Relaxed structures from a DFT study of these cases:
- Al on In's site with added H near the interface of amorphous HfO2 on amorphous In2O3
- Al on In's site near the interface of amorphous HfO2 on amorphous In2O3

They can include metastable forms and reference structures, such as a clean host or a free molecule. Learned potentials proposed many of the starting structures, and made any amorphous part.

A periodic cell (AlHHf40In51O158, charge +1), relaxed in r2SCAN:
251
Lattice="11 0 0 0 11 0 0 0 26.2338" pbc="T T T"
O 7.793 3.701 0.03
O 10.887 9.496 0.005
Hf 7.73 8.11 0.215
O 9.56 7.128 0.253
O 5.838 9.405 0.319
O 0.039 4.571 0.43
Hf 5.769 5.365 0.358
In 1.895 5.651 0.463
O 4.034 6.326 0.481
O 1.066 0.843 0.601
In 9.849 0.246 0.656
O 7.74 0.906 0.771
O 2.742 3.657 1.032
O 2.759 9.665 1.107
In 4.208 8.211 1.281
In 5.746 0.305 1.43
In 0.774 2.931 1.494
O 3.8 1.243 1.619
O 6.702 7 1.61
O 8.712 9.347 1.637
In 10.803 8.278 1.857
O 9.927 1.981 1.963
O 1.607 7.165 2.02
In 7.946 2.842 2.095
O 5.619 4.542 2.17
In 2.13 0.139 2.46
O 6.125 1.978 2.69
In 4.198 3.036 2.73
O 1 4.689 2.995
O 0.264 10.104 3.062
O 8.264 4.65 3.245
O 4.348 7.422 3.297
In 7.611 9.211 3.337
O 5.728 10.164 3.296
O 1.395 1.931 3.36
In 6.445 5.979 3.472
In 10.196 5.35 3.745
In 2.401 6.344 3.747
O 10.099 7.481 3.763
In 10.334 1.426 4.008
O 8.291 1.92 4.145
O 3.481 4.471 4.234
O 7.177 7.615 4.488
O 2.776 10.465 4.471
In 6.389 0.908 4.594
O 4.333 1.982 4.651
In 1.562 3.542 4.797
In 4.336 8.967 4.767
O 10.415 3.405 4.917
In 0.87 9.494 5.013
O 8.042 10.368 5.004
O 2.309 7.941 5.222
In 8.211 3.68 5.387
O 6.398 5.045 5.422
O 1.252 5.539 5.612
In 8.957 7.605 5.642
O 10.962 0.401 5.711
In 4.815 3.691 5.835
O 9.252 5.573 5.776
In 3.273 0.79 6.076
O 6.654 2.411 6.18
O 5.189 10.688 6.159
O 1.712 2.318 6.525
O 10.431 8.902 6.548
O 4.681 7.899 6.577
In 9.128 10.652 6.705
In 2.696 6.612 6.941
In 10.727 4.963 7.129
In 6.041 6.336 7.163
O 7.604 7.891 7.206
O 4.236 5.152 7.274
Al 0.714 1.12 7.436
O 4.19 2.281 7.434
O 9.228 3.295 7.414
H 9.591 2.375 7.515
O 1.878 10.739 7.555
In 6.02 1.358 7.845
In 5.783 9.327 7.833
O 10.099 0.814 8.141
O 1.586 4.879 8.112
O 7.469 10.793 8.094
O 10.236 6.619 8.446
In 2.903 3.414 8.586
O 7.284 5.218 8.649
O 1.919 7.513 8.613
In 0.37 8.826 8.568
O 4.71 10.919 8.963
In 8.284 7.21 9.092
O 5.917 7.667 9.1
O 1.459 1.913 9.228
In 8.597 3.54 9.454
In 2.658 0.15 9.585
O 6.57 2.416 9.581
O 9.535 9.048 9.584
O 10.507 4.23 9.796
In 0.892 5.908 9.795
In 8.601 10.905 10
In 5.951 4.527 10.15
O 3.975 4.129 10.199
O 1.31 9.795 10.33
O 9.243 1.83 10.675
In 5.547 0.839 10.823
O 6.629 10.027 10.854
In 0.296 2.741 11.018
In 5.595 8.035 11.131
O 7.931 7.359 11.151
O 3.56 1.039 11.294
O 7.764 4.302 11.322
O 3.501 7.398 11.264
O 0.395 7.126 11.408
O 1.633 4.716 11.512
O 5.694 5.935 11.7
In 9.684 8.311 11.787
In 1.937 8.566 11.905
In 3.625 5.404 11.997
O 8.996 10.308 12.045
O 6.663 1.236 12.486
In 8.219 2.631 12.478
O 0.987 1.641 12.734
In 7.608 5.947 12.735
O 10.194 3.669 12.803
In 3.047 2.191 12.971
In 0.17 5.497 12.953
O 4.414 3.695 13.113
O 5.818 8.641 13.164
In 7.103 10.283 13.16
O 0.193 9.033 13.272
O 9.459 6.818 13.399
O 3.122 9.082 13.541
In 10.24 10.852 13.61
O 9.231 1.61 14.033
O 7.165 3.501 14.201
O 1.52 4.035 14.229
O 3.95 6.095 14.157
O 3.647 1.026 14.583
Hf 0.12 2.67 14.557
O 6.657 6.045 14.577
O 8.787 9.405 14.621
O 0.759 6.48 14.728
Hf 4.517 8.11 14.721
Hf 5.361 4.33 14.817
In 2.232 10.458 14.789
O 6.87 0.362 15.129
O 0.494 0.576 15.141
Hf 10.429 8.007 15.144
Hf 2.401 5.532 15.521
Hf 7.917 2.22 15.638
O 9.669 3.648 15.637
O 1.175 8.877 15.701
O 6.213 8.47 15.8
O 3.56 3.878 15.92
O 3.85 9.772 16.065
Hf 4.907 0.64 16.192
O 9.187 6.538 16.245
O 5.877 2.615 16.277
O 3.329 7.217 16.322
Hf 7.122 6.846 16.46
Hf 8.042 10.071 16.48
O 9.125 0.821 16.583
O 0.889 2.483 16.581
O 5.678 5.366 16.715
O 9.992 9.314 16.869
Hf 9.384 4.747 17.278
Hf 0.08 0.826 17.408
O 1.72 5.087 17.369
Hf 2.25 8.563 17.365
O 8.033 3.24 17.484
O 6.237 10.743 17.481
O 3.636 1.187 17.621
Hf 2.552 3.155 17.65
O 7.799 8.381 17.764
O 1.472 10.445 17.879
Hf 6.229 3.996 18.013
O 0.649 7.508 18.105
O 7.639 5.627 18.243
O 4.382 3.463 18.554
O 10.594 4.474 18.785
Hf 9.91 8.637 18.811
O 8.48 10.39 18.815
O 1.477 1.709 18.948
O 10.058 1.592 19.046
Hf 6.565 9.694 19.129
O 3.153 9.078 19.174
O 5.824 7.859 19.347
Hf 2.907 0.181 19.369
Hf 1.196 5.851 19.358
O 2.116 3.92 19.641
O 3.133 6.295 19.559
O 9.047 7.212 19.897
O 4.95 10.731 19.916
Hf 0.221 2.956 20.144
O 6.127 4.472 20.086
Hf 7.139 6.412 20.205
O 10.494 9.922 20.246
Hf 8.938 0.606 20.439
Hf 4.083 3.686 20.528
Hf 4.019 7.702 20.477
O 7.201 1.808 20.606
O 0.495 7.437 20.626
O 3.666 1.718 20.78
O 7.184 10.254 21.068
O 0.271 4.922 21.189
O 1.921 10.778 21.211
O 8.422 5.143 21.283
O 9.572 2.498 21.365
Hf 5.614 0.791 21.532
O 5.472 6.673 21.468
Hf 0.846 9.114 21.711
Hf 7.446 3.501 21.846
Hf 9.899 6.538 21.834
O 1.085 2.481 22.001
O 3.186 4.72 21.991
O 7.799 7.597 22.001
O 2.787 8.106 22.014
O 5.366 2.86 22.157
O 9.329 0.132 22.392
O 10.021 8.53 22.629
O 4.265 10.941 22.748
Hf 2.465 1.075 22.832
Hf 8.058 9.56 22.895
Hf 1.316 4.45 23.018
O 6.447 4.804 23.188
O 0.697 6.483 23.179
Hf 10.226 1.803 23.309
Hf 6.438 6.829 23.35
O 8.197 2.803 23.549
O 6.8 0.34 23.559
Hf 4.438 4.398 23.627
O 6.162 8.858 23.638
O 2.994 2.823 23.83
O 1.171 9.063 23.802
O 0.813 0.62 23.851
O 9.282 6.273 23.895
O 4.519 6.455 23.881
O 10.757 3.671 24.021
Hf 2.624 7.328 23.963
O 2.5 5.228 24.523
Hf 5.035 10.312 24.544
Hf 10.493 7.877 24.669
O 8.604 9.001 24.796
O 3.147 0.432 24.875
O 3.538 8.902 24.938
O 9.358 1.157 25.058
Hf 7.424 1.779 25.121
In 9.435 4.782 25.375
O 6.897 6.569 25.361
O 5.026 3.832 25.496
Hf 1.776 10.101 25.548
O 5.497 1.089 25.632
O 1.308 7.385 25.595
In 3.557 2.229 25.899

A periodic cell (AlHHf40In51O158, net moment 1 μB), relaxed in r2SCAN:
251
Lattice="11 0 0 0 11 0 0 0 26.2338" pbc="T T T"
O 10.89 9.502 0.013
Hf 7.735 8.152 0.208
Hf 5.603 5.484 0.306
O 9.532 7.156 0.257
O 5.844 9.495 0.254
O 10.991 4.586 0.418
In 1.825 5.689 0.53
O 3.906 6.452 0.49
In 9.851 0.259 0.646
O 1.07 0.839 0.594
O 7.736 0.903 0.747
O 2.713 3.686 1.006
O 2.777 9.664 1.133
In 5.731 0.364 1.402
In 4.323 8.292 1.364
In 0.758 2.934 1.471
O 3.774 1.278 1.607
O 6.495 7.196 1.586
O 8.701 9.375 1.637
O 9.915 1.998 1.932
In 10.762 8.34 1.899
In 7.932 2.879 2.003
O 5.559 4.651 2.103
O 1.512 7.187 2.077
In 2.121 0.158 2.469
O 6.095 2.061 2.622
In 4.189 3.093 2.7
O 0.968 4.683 2.945
O 8.195 4.729 3.122
O 0.225 10.173 3.118
O 5.69 10.204 3.252
O 1.345 1.939 3.354
In 6.303 6.109 3.439
O 4.322 7.455 3.366
In 7.599 9.288 3.354
In 10.149 5.378 3.612
O 10.007 7.476 3.717
In 2.372 6.407 3.786
In 10.274 1.462 4.008
O 8.239 2.004 4.034
O 3.46 4.505 4.189
O 7.151 7.68 4.481
O 2.756 10.543 4.494
In 6.364 0.981 4.572
O 4.366 2.033 4.647
In 1.551 3.561 4.742
In 4.312 9.039 4.825
O 10.36 3.47 4.901
O 8.026 10.51 4.965
In 0.865 9.606 5.078
In 8.099 3.789 5.177
O 2.291 8.024 5.254
O 6.313 5.125 5.357
O 1.272 5.586 5.549
In 8.943 7.592 5.636
O 9.167 5.55 5.707
O 10.835 0.567 5.813
In 4.774 3.755 5.831
In 3.261 0.872 6.115
O 6.734 2.506 6.196
O 5.205 10.76 6.166
O 1.756 2.406 6.498
O 10.4 8.915 6.472
O 4.653 7.973 6.635
In 9.102 10.633 6.713
In 10.755 4.919 6.924
In 2.629 6.726 6.991
In 6.007 6.367 7.17
O 7.59 7.917 7.202
O 4.179 5.228 7.258
Al 0.555 1.345 7.476
O 4.229 2.362 7.451
O 1.877 10.926 7.555
O 10.299 2.891 7.733
In 6.044 1.39 7.816
In 5.811 9.346 7.875
O 1.563 4.988 8.104
O 7.502 10.827 8.113
O 10.075 6.365 8.327
O 10.339 0.191 8.378
H 10.713 3.217 8.581
In 2.909 3.537 8.554
O 7.299 5.114 8.598
O 1.686 7.662 8.568
In 0.405 9.263 8.582
O 4.744 10.954 8.958
In 8.289 7.154 9.079
O 5.944 7.618 9.102
O 1.465 2.041 9.268
In 8.614 3.485 9.44
In 2.695 0.296 9.577
O 6.624 2.404 9.573
In 0.71 6.005 9.704
O 9.577 8.874 9.662
O 10.48 4.222 9.932
In 8.715 10.825 9.987
O 4.002 4.145 10.189
In 5.983 4.501 10.156
O 1.395 9.938 10.419
O 9.298 1.794 10.663
In 5.617 0.806 10.805
O 6.658 9.971 10.852
In 0.365 2.763 11.109
In 5.641 7.991 11.148
O 7.928 7.289 11.167
O 3.54 7.398 11.245
O 3.636 1.087 11.299
O 7.788 4.259 11.331
O 0.438 7.114 11.433
O 1.637 4.698 11.511
O 5.705 5.892 11.725
In 9.69 8.257 11.798
In 1.977 8.575 11.871
In 3.621 5.392 11.964
O 9.026 10.273 12.053
O 6.7 1.202 12.492
In 8.262 2.587 12.469
In 7.636 5.886 12.746
O 1.024 1.602 12.792
O 10.219 3.649 12.856
In 3.091 2.174 12.988
In 0.212 5.483 12.953
O 4.432 3.695 13.128
O 5.836 8.62 13.186
In 7.132 10.25 13.158
O 0.214 9.005 13.294
O 9.485 6.782 13.414
O 3.135 9.054 13.551
In 10.28 10.834 13.599
O 9.256 1.58 14.045
O 7.189 3.481 14.2
O 3.968 6.085 14.167
O 1.546 4.011 14.253
O 3.667 0.998 14.597
Hf 0.145 2.649 14.581
O 6.685 6.024 14.59
O 8.8 9.381 14.633
O 0.779 6.456 14.748
Hf 4.532 8.088 14.722
Hf 5.383 4.318 14.815
In 2.244 10.431 14.79
O 6.886 0.345 15.14
Hf 10.454 7.989 15.142
O 0.506 0.543 15.173
Hf 2.426 5.516 15.528
Hf 7.933 2.202 15.639
O 9.686 3.623 15.657
O 1.197 8.851 15.72
O 6.222 8.45 15.821
O 3.584 3.859 15.932
O 3.858 9.754 16.083
Hf 4.925 0.621 16.198
O 5.894 2.598 16.281
O 9.207 6.523 16.259
O 3.354 7.194 16.343
Hf 7.139 6.829 16.463
Hf 8.06 10.055 16.483
O 9.137 0.804 16.594
O 0.907 2.462 16.598
O 5.692 5.353 16.723
O 10.014 9.307 16.879
Hf 9.398 4.731 17.285
Hf 0.098 0.795 17.409
O 1.745 5.071 17.381
Hf 2.281 8.546 17.376
O 8.044 3.225 17.49
O 6.251 10.723 17.486
O 3.653 1.17 17.629
Hf 2.572 3.138 17.652
O 7.817 8.363 17.777
O 1.494 10.423 17.896
Hf 6.243 3.982 18.015
O 0.671 7.494 18.122
O 7.653 5.612 18.252
O 4.4 3.444 18.562
O 10.612 4.463 18.789
Hf 9.928 8.622 18.813
O 8.492 10.375 18.816
O 10.075 1.577 19.04
O 1.494 1.689 18.957
Hf 6.577 9.676 19.129
O 3.169 9.054 19.2
Hf 2.922 0.163 19.375
Hf 1.214 5.839 19.364
O 5.834 7.842 19.371
O 2.131 3.904 19.645
O 3.155 6.272 19.581
O 9.072 7.188 19.898
O 4.964 10.721 19.914
Hf 0.238 2.942 20.139
O 6.138 4.468 20.09
Hf 7.153 6.403 20.208
O 10.508 9.907 20.249
Hf 8.948 0.599 20.427
Hf 4.091 3.677 20.529
Hf 4.032 7.679 20.508
O 7.208 1.799 20.592
O 0.519 7.427 20.644
O 3.674 1.709 20.782
O 7.192 10.246 21.059
O 0.288 4.918 21.189
O 1.934 10.76 21.216
O 9.584 2.491 21.347
O 8.433 5.138 21.293
Hf 5.624 0.78 21.532
O 5.488 6.652 21.503
Hf 0.859 9.102 21.727
Hf 7.455 3.489 21.831
Hf 9.912 6.534 21.835
O 1.095 2.473 21.997
O 3.199 4.725 21.991
O 7.81 7.6 21.985
O 2.8 8.073 22.049
O 5.376 2.853 22.153
O 9.335 0.125 22.376
O 10.027 8.528 22.635
O 4.266 10.934 22.736
Hf 2.474 1.066 22.83
Hf 8.057 9.559 22.881
Hf 1.325 4.449 23.023
O 6.469 4.782 23.201
O 0.67 6.468 23.208
Hf 10.238 1.79 23.291
Hf 6.496 6.806 23.368
O 6.798 0.322 23.527
O 8.215 2.774 23.514
Hf 4.452 4.394 23.617
O 6.17 8.836 23.634
O 0.819 0.606 23.835
O 2.998 2.822 23.822
O 1.174 9.048 23.817
O 9.232 6.287 23.885
O 10.759 3.663 24.006
O 4.573 6.433 23.962
Hf 2.642 7.316 24.006
O 2.503 5.231 24.517
Hf 5.045 10.312 24.541
Hf 10.489 7.88 24.678
O 8.6 9.02 24.792
O 3.148 0.428 24.876
O 3.544 8.912 24.928
O 9.37 1.129 25.031
Hf 7.439 1.769 25.098
In 9.416 4.769 25.33
O 6.92 6.565 25.396
O 4.983 3.876 25.509
O 5.492 1.137 25.587
O 1.295 7.389 25.607
Hf 1.795 10.086 25.569
In 3.538 2.243 25.889
O 7.834 3.631 26.18

A periodic cell (AlHHf40In51O158, net moment 1 μB), relaxed in r2SCAN:
251
Lattice="11 0 0 0 11 0 0 0 26.2338" pbc="T T T"
O 7.815 3.669 -0.002
O 10.883 9.508 0
O 9.55 7.133 0.239
Hf 7.725 8.117 0.223
O 5.825 9.428 0.3
O 0.03 4.577 0.433
Hf 5.727 5.411 0.365
In 1.874 5.666 0.484
O 4.001 6.364 0.461
O 1.061 0.868 0.592
In 9.846 0.259 0.671
O 7.744 0.897 0.766
O 2.737 3.675 1.018
O 2.739 9.713 1.094
In 4.18 8.25 1.279
In 5.749 0.329 1.429
In 0.772 2.947 1.504
O 3.802 1.269 1.617
O 6.669 7.029 1.597
O 8.703 9.349 1.635
In 10.795 8.308 1.861
O 9.918 1.995 1.962
O 1.617 7.229 1.99
In 7.954 2.898 2.12
O 5.614 4.573 2.163
In 2.122 0.175 2.465
O 6.135 2.006 2.672
In 4.205 3.06 2.736
O 1.048 4.765 2.978
O 8.305 4.757 3.089
O 0.218 10.191 3.075
O 4.333 7.48 3.27
In 7.594 9.261 3.344
O 5.707 10.208 3.3
O 1.4 1.967 3.362
In 6.534 5.967 3.467
In 10.196 5.373 3.708
In 2.429 6.377 3.708
O 10.127 7.515 3.748
In 10.313 1.457 4.015
O 8.278 2.036 4.174
O 3.503 4.496 4.228
O 7.185 7.647 4.481
O 2.729 10.525 4.495
In 6.399 0.976 4.609
O 4.357 2.009 4.665
In 4.316 9.027 4.738
O 10.44 3.458 4.796
In 1.575 3.585 4.792
In 0.828 9.519 5.001
O 8.041 10.464 4.97
O 2.291 7.982 5.145
O 6.464 5.048 5.426
In 8.335 3.652 5.599
In 8.961 7.614 5.627
O 1.3 5.541 5.678
O 10.887 0.528 5.807
In 4.852 3.729 5.836
O 9.311 5.601 5.757
In 3.244 0.852 6.101
O 5.177 10.736 6.193
O 6.676 2.436 6.252
O 4.679 7.93 6.527
O 10.411 8.918 6.509
O 1.678 2.434 6.585
In 9.106 10.671 6.709
In 2.708 6.717 6.871
In 6.036 6.356 7.144
In 10.791 4.967 7.154
O 4.208 5.201 7.245
O 7.615 7.887 7.229
O 4.182 2.326 7.442
O 9.501 3.248 7.427
Al 0.629 1.235 7.491
O 1.916 10.906 7.601
In 5.758 9.345 7.828
In 5.981 1.344 7.861
O 7.487 10.815 8.102
O 1.595 5.021 8.29
O 10.327 0.258 8.363
O 1.864 7.81 8.406
In 2.888 3.489 8.54
O 7.257 5.201 8.616
O 10.245 6.376 8.642
In 0.384 9.24 8.569
O 4.709 10.948 9.029
In 8.351 7.145 9.068
O 5.815 7.68 9.077
O 1.372 2.035 9.255
In 8.546 3.395 9.284
In 2.663 0.288 9.637
O 6.56 2.412 9.587
H 10.28 5.244 9.573
O 9.554 8.931 9.64
In 1.498 6.314 9.879
In 8.662 10.854 9.977
O 10.206 4.368 10.101
In 5.949 4.55 10.139
O 3.969 4.168 10.18
O 1.366 9.894 10.437
O 9.284 1.823 10.642
In 5.562 0.855 10.872
O 6.67 10.041 10.866
In 0.309 2.827 11.02
O 3.16 7.176 11.094
O 7.879 7.321 11.129
In 5.734 8.059 11.101
O 3.568 1.15 11.343
O 7.679 4.275 11.348
O 0.373 7.13 11.422
O 1.609 4.659 11.495
O 5.625 5.998 11.69
In 9.647 8.274 11.768
In 3.627 5.317 12.039
In 1.902 8.593 11.978
O 9.028 10.289 12.038
O 6.702 1.219 12.523
In 8.244 2.627 12.45
O 0.912 1.558 12.721
In 7.568 5.902 12.729
O 10.209 3.646 12.852
In 0.12 5.501 12.859
In 2.991 2.223 13.06
O 4.466 3.653 13.14
O 5.804 8.651 13.144
In 7.165 10.269 13.191
O 0.177 9.031 13.294
O 9.419 6.804 13.375
In 10.425 10.969 13.381
O 3.146 9.048 13.55
O 9.235 1.573 14.025
O 3.916 6.071 14.134
O 7.203 3.525 14.226
O 1.618 3.888 14.19
O 3.636 0.995 14.609
Hf 0.114 2.647 14.584
O 6.594 6.071 14.567
O 8.753 9.338 14.636
O 0.726 6.397 14.681
Hf 4.546 8.059 14.72
Hf 5.38 4.305 14.839
In 2.242 10.415 14.836
O 6.878 0.349 15.144
O 0.497 0.541 15.14
Hf 10.413 8.013 15.111
Hf 2.381 5.499 15.496
Hf 7.928 2.197 15.625
O 9.69 3.63 15.652
O 1.193 8.8 15.694
O 6.207 8.455 15.814
O 3.575 3.872 15.936
O 3.863 9.729 16.077
Hf 4.921 0.614 16.197
O 9.186 6.516 16.229
O 5.884 2.594 16.273
O 3.334 7.164 16.312
Hf 7.136 6.838 16.461
Hf 8.068 10.056 16.468
O 9.135 0.814 16.591
O 0.898 2.453 16.593
O 5.702 5.348 16.727
O 10.018 9.311 16.866
Hf 9.39 4.734 17.281
Hf 0.088 0.788 17.402
O 1.703 5.06 17.35
Hf 2.267 8.516 17.369
O 8.041 3.225 17.477
O 6.248 10.723 17.484
O 3.654 1.167 17.627
Hf 2.563 3.137 17.65
O 7.82 8.366 17.756
O 1.5 10.416 17.85
Hf 6.246 3.977 18.022
O 0.652 7.483 18.106
O 7.654 5.613 18.249
O 4.396 3.442 18.557
O 10.595 4.455 18.789
Hf 9.922 8.623 18.808
O 8.495 10.371 18.817
O 10.072 1.571 19.043
O 1.491 1.68 18.952
Hf 6.579 9.677 19.126
O 3.16 9.061 19.173
O 5.832 7.842 19.337
Hf 2.92 0.159 19.369
Hf 1.196 5.833 19.356
O 3.13 6.298 19.533
O 2.127 3.905 19.63
O 9.049 7.208 19.898
O 4.962 10.705 19.925
Hf 0.233 2.935 20.139
O 6.135 4.459 20.088
Hf 7.146 6.401 20.21
O 10.514 9.912 20.235
Hf 8.947 0.595 20.436
Hf 4.096 3.659 20.531
Hf 4.024 7.687 20.476
O 7.208 1.797 20.598
O 0.498 7.425 20.618
O 3.672 1.698 20.781
O 7.199 10.242 21.06
O 0.283 4.91 21.18
O 1.927 10.764 21.21
O 8.433 5.131 21.279
O 9.582 2.487 21.356
Hf 5.633 0.769 21.546
O 5.476 6.664 21.465
Hf 0.853 9.1 21.709
Hf 7.452 3.489 21.842
Hf 9.906 6.528 21.833
O 1.093 2.472 21.995
O 3.197 4.714 21.974
O 7.8 7.587 21.998
O 2.79 8.093 22.011
O 5.375 2.844 22.155
O 9.34 0.123 22.386
O 10.021 8.523 22.619
O 4.261 10.928 22.743
Hf 2.477 1.072 22.827
Hf 8.057 9.558 22.893
Hf 1.324 4.446 23.014
O 6.45 4.8 23.175
O 0.7 6.478 23.162
Hf 10.228 1.799 23.31
Hf 6.445 6.826 23.355
O 6.792 0.332 23.531
O 8.205 2.783 23.533
Hf 4.441 4.402 23.625
O 6.156 8.854 23.628
O 2.998 2.827 23.818
O 1.167 9.063 23.798
O 0.824 0.62 23.856
O 9.284 6.27 23.887
O 4.524 6.458 23.879
O 10.76 3.672 24.012
Hf 2.621 7.329 23.971
O 2.505 5.229 24.511
Hf 5.04 10.315 24.55
Hf 10.485 7.881 24.668
O 8.597 9 24.788
O 3.159 0.448 24.87
O 3.525 8.914 24.938
O 9.365 1.149 25.052
Hf 7.436 1.797 25.141
In 9.433 4.79 25.379
O 6.9 6.566 25.358
O 5.023 3.856 25.495
Hf 1.764 10.136 25.536
O 5.506 1.106 25.617
O 1.288 7.366 25.577
In 3.561 2.246 25.9

A periodic cell (AlHHf40In51O158, net moment 1 μB), relaxed in r2SCAN:
251
Lattice="11 0 0 0 11 0 0 0 26.2338" pbc="T T T"
Hf 7.703 8.142 0.201
O 5.838 9.462 0.237
Hf 5.582 5.467 0.301
O 9.519 7.134 0.26
O 10.976 4.577 0.407
In 1.817 5.674 0.523
O 3.893 6.438 0.502
In 9.828 0.212 0.63
O 1.052 0.808 0.557
O 7.709 0.858 0.737
O 2.698 3.661 0.981
O 2.781 9.641 1.117
In 5.701 0.326 1.38
In 0.738 2.9 1.409
In 4.318 8.268 1.409
O 3.747 1.246 1.578
O 6.463 7.183 1.599
O 8.661 9.311 1.663
O 9.879 1.984 1.863
In 10.726 8.265 1.855
In 7.885 2.845 1.994
O 5.551 4.604 2.086
O 1.53 7.191 2.058
In 2.098 0.123 2.443
O 6.044 2.014 2.617
In 4.151 3.057 2.671
O 0.978 4.687 2.913
O 0.157 10.15 3.006
O 8.179 4.686 3.12
O 5.586 10.123 3.211
O 1.318 1.906 3.277
In 6.298 6.042 3.44
O 4.31 7.408 3.402
In 7.498 9.21 3.351
In 10.138 5.312 3.62
In 2.34 6.351 3.769
O 10.169 7.437 3.797
In 10.227 1.401 3.897
O 8.183 1.929 4.004
O 3.449 4.468 4.168
O 7.277 7.544 4.448
O 2.616 10.488 4.502
In 6.266 0.933 4.558
O 4.274 1.983 4.635
In 1.522 3.513 4.676
O 10.339 3.374 4.768
In 4.208 9.017 4.838
In 0.721 9.431 4.919
O 7.829 10.45 4.96
In 8.096 3.692 5.179
O 2.235 7.957 5.229
O 6.307 5.076 5.367
O 1.261 5.487 5.582
O 10.654 0.419 5.67
O 9.208 5.402 5.722
In 9.003 7.433 5.686
In 4.748 3.717 5.795
In 3.131 0.85 6.116
O 6.647 2.45 6.164
O 5.047 10.713 6.168
O 1.575 2.319 6.397
O 10.378 8.861 6.459
O 4.618 7.922 6.631
In 8.93 10.451 6.678
In 10.783 4.738 6.995
In 2.585 6.705 6.974
Al 0.239 1.296 7.162
In 6.029 6.351 7.167
O 7.611 7.915 7.179
O 4.186 5.206 7.253
O 4.123 2.355 7.446
O 1.714 0.06 7.648
O 10.212 2.806 7.697
In 5.974 1.398 7.835
In 5.706 9.338 7.891
O 7.382 10.785 8.096
O 1.598 5 8.164
O 10.084 6.362 8.221
O 10.178 0.179 8.268
O 1.677 7.722 8.532
In 0.398 9.34 8.545
In 3.122 3.751 8.613
O 7.359 5.112 8.568
H 0.846 2.59 8.926
O 4.668 10.975 8.983
In 8.32 7.144 9.059
O 5.959 7.616 9.093
In 8.818 3.418 9.321
O 1.579 2.355 9.538
In 2.645 0.384 9.589
O 6.666 2.373 9.568
O 9.59 8.892 9.637
In 0.666 6.105 9.659
In 8.665 10.845 9.964
O 10.459 4.412 10.101
In 6.145 4.501 10.192
O 4.156 4.188 10.275
O 1.373 9.997 10.416
O 9.368 1.809 10.685
In 5.58 0.831 10.833
O 6.662 10.009 10.832
O 7.98 7.306 11.152
O 3.6 7.442 11.243
In 5.708 8.01 11.153
O 3.592 1.191 11.299
In 0.329 2.962 11.283
O 7.892 4.267 11.329
O 0.489 7.169 11.421
O 1.726 4.73 11.629
O 5.792 5.922 11.748
In 9.727 8.306 11.78
In 2.026 8.624 11.846
In 3.71 5.448 12
O 9.041 10.306 12.034
O 6.706 1.208 12.493
In 8.264 2.591 12.461
In 7.72 5.891 12.747
O 0.974 1.618 12.825
In 3.054 2.269 13.035
O 10.215 3.755 12.976
In 0.259 5.569 12.964
O 4.475 3.72 13.154
O 5.861 8.662 13.191
In 7.18 10.274 13.184
O 0.25 9.064 13.281
O 9.532 6.854 13.413
O 3.152 9.099 13.541
In 10.386 10.938 13.48
O 9.272 1.604 14.043
O 7.211 3.482 14.199
O 4.011 6.119 14.181
O 1.606 3.969 14.292
O 3.664 1.037 14.596
Hf 0.145 2.682 14.648
O 6.765 6.02 14.595
O 8.82 9.409 14.635
Hf 4.546 8.133 14.723
Hf 5.427 4.338 14.824
O 0.81 6.473 14.771
In 2.255 10.46 14.801
O 6.901 0.373 15.143
Hf 10.469 8.043 15.134
O 0.51 0.561 15.193
Hf 2.462 5.529 15.542
Hf 7.948 2.226 15.651
O 9.684 3.647 15.696
O 1.22 8.868 15.72
O 6.235 8.462 15.82
O 3.619 3.88 15.957
O 3.883 9.781 16.069
Hf 4.935 0.646 16.19
O 5.913 2.624 16.284
O 9.241 6.559 16.275
O 3.374 7.218 16.348
Hf 7.162 6.849 16.456
Hf 8.081 10.083 16.474
O 9.145 0.833 16.604
O 0.9 2.477 16.638
O 5.709 5.384 16.724
O 10.044 9.357 16.886
Hf 9.4 4.764 17.312
Hf 0.103 0.782 17.416
O 1.764 5.086 17.387
Hf 2.282 8.545 17.386
O 8.047 3.247 17.514
O 6.258 10.737 17.476
O 3.662 1.185 17.623
Hf 2.587 3.144 17.657
O 7.841 8.385 17.77
O 1.522 10.428 17.893
Hf 6.247 4.005 18.017
O 0.676 7.504 18.134
O 7.658 5.636 18.257
O 4.413 3.443 18.573
O 10.625 4.471 18.799
Hf 9.92 8.627 18.802
O 8.494 10.39 18.815
O 10.085 1.573 19.048
O 1.506 1.684 18.97
Hf 6.582 9.685 19.116
O 3.187 9.053 19.2
Hf 2.934 0.166 19.371
Hf 1.226 5.839 19.372
O 5.849 7.847 19.374
O 2.14 3.903 19.646
O 3.169 6.271 19.585
O 9.08 7.188 19.899
O 4.974 10.734 19.902
Hf 0.247 2.936 20.139
O 6.146 4.472 20.096
Hf 7.157 6.408 20.216
O 10.51 9.896 20.244
Hf 8.949 0.6 20.427
Hf 4.098 3.673 20.535
Hf 4.042 7.681 20.512
O 7.212 1.794 20.592
O 0.532 7.412 20.658
O 3.674 1.706 20.789
O 7.192 10.236 21.054
O 0.296 4.907 21.195
O 1.94 10.747 21.207
O 9.586 2.487 21.35
O 8.442 5.13 21.288
Hf 5.628 0.775 21.531
O 5.491 6.65 21.511
Hf 0.859 9.096 21.723
Hf 7.462 3.483 21.827
Hf 9.917 6.521 21.831
O 1.095 2.462 21.995
O 3.2 4.721 21.994
O 7.812 7.589 21.983
O 2.803 8.06 22.049
O 5.381 2.846 22.153
O 9.332 0.113 22.371
O 10.023 8.517 22.633
O 4.266 10.916 22.722
Hf 2.474 1.049 22.817
Hf 8.054 9.547 22.873
Hf 1.323 4.431 23.026
O 6.473 4.77 23.199
O 0.656 6.447 23.219
Hf 10.234 1.774 23.289
Hf 6.506 6.79 23.373
O 6.794 0.308 23.515
O 8.211 2.762 23.515
Hf 4.454 4.381 23.615
O 6.166 8.819 23.627
O 0.812 0.583 23.813
O 2.996 2.808 23.812
O 1.169 9.026 23.809
O 9.212 6.271 23.881
O 10.758 3.642 24.011
O 4.58 6.415 23.977
Hf 2.64 7.298 24.001
O 2.502 5.216 24.518
Hf 5.032 10.286 24.527
Hf 10.48 7.86 24.67
O 8.583 8.997 24.789
O 3.135 0.404 24.855
O 3.537 8.894 24.911
O 9.357 1.099 25.021
Hf 7.429 1.742 25.088
In 9.394 4.744 25.319
O 6.918 6.535 25.407
O 4.976 3.856 25.505
O 5.477 1.113 25.572
O 1.289 7.377 25.601
Hf 1.784 10.062 25.557
In 3.531 2.219 25.866
O 7.819 3.597 26.174
O 10.87 9.472 26.223
